Relaxed structures from a DFT study of rutile TiO2 with 1 Hf for Ti in 8 formula units; (101) film clamped to the lattice of RuO2

They can include metastable forms, forms that only their symmetry keeps from distorting, and reference structures, such as a clean host or a free molecule. Many lattices were held, and may come from another functional. Learned potentials proposed many of the starting structures, and made any amorphous part.

A crystal, started in the rutile structure (HfTi7O16), relaxed in PBEsol while clamped as a (101) film:
{"group": "P-1", "cell": {"a": 6.4, "b": 6.468, "c": 7.45, "alpha": 64.43, "beta": 64.79, "gamma": 87.92}, "sites": [["Hf", "1d", 0.5, 0, 0], ["O", "2i", 0.0105, 0.8064, 0.9974], ["O", "2i", 0.0721, 0.3647, 0.2482], ["O", "2i", 0.1665, 0.8776, 0.265], ["O", "2i", 0.238, 0.4481, 0.5002], ["O", "2i", 0.2616, 0.0578, 0.4963], ["O", "2i", 0.3179, 0.6109, 0.7561], ["O", "2i", 0.4342, 0.1466, 0.7293], ["O", "2i", 0.4859, 0.687, 0.0016], ["Ti", "1c", 0, 0.5, 0], ["Ti", "2i", 0.1251, 0.1417, 0.7475], ["Ti", "2i", 0.2462, 0.7628, 0.5091], ["Ti", "2i", 0.3729, 0.3846, 0.2522]]}

A crystal, started in the rutile structure (HfTi7O16), relaxed in r2SCAN+rVV10 while clamped as a (101) film:
{"group": "P-1", "cell": {"a": 6.403, "b": 6.458, "c": 7.47, "alpha": 64.48, "beta": 64.76, "gamma": 87.98}, "sites": [["Hf", "1d", 0.5, 0, 0], ["O", "2i", 0.0103, 0.806, 0.9982], ["O", "2i", 0.0721, 0.3647, 0.2481], ["O", "2i", 0.1666, 0.878, 0.2647], ["O", "2i", 0.2384, 0.4479, 0.4998], ["O", "2i", 0.2617, 0.0568, 0.4965], ["O", "2i", 0.3182, 0.6114, 0.7555], ["O", "2i", 0.4336, 0.1461, 0.7303], ["O", "2i", 0.486, 0.6869, 0.0017], ["Ti", "1c", 0, 0.5, 0], ["Ti", "2i", 0.1255, 0.138, 0.7472], ["Ti", "2i", 0.2463, 0.7583, 0.5087], ["Ti", "2i", 0.3731, 0.3815, 0.2522]]}

A crystal, started in the rutile structure (HfTi7O16), relaxed in LDA while clamped as a (101) film:
{"group": "P-1", "cell": {"a": 6.363, "b": 6.405, "c": 7.396, "alpha": 64.47, "beta": 64.67, "gamma": 87.89}, "sites": [["Hf", "1d", 0.5, 0, 0], ["O", "2i", 0.0127, 0.8064, 0.997], ["O", "2i", 0.0726, 0.3634, 0.248], ["O", "2i", 0.1658, 0.879, 0.2654], ["O", "2i", 0.2366, 0.4479, 0.5005], ["O", "2i", 0.2632, 0.0563, 0.4964], ["O", "2i", 0.3182, 0.6089, 0.7563], ["O", "2i", 0.4338, 0.149, 0.7291], ["O", "2i", 0.4837, 0.6868, 0.0017], ["Ti", "1c", 0, 0.5, 0], ["Ti", "2i", 0.1255, 0.1339, 0.7479], ["Ti", "2i", 0.2457, 0.7538, 0.5094], ["Ti", "2i", 0.373, 0.3792, 0.2529]]}
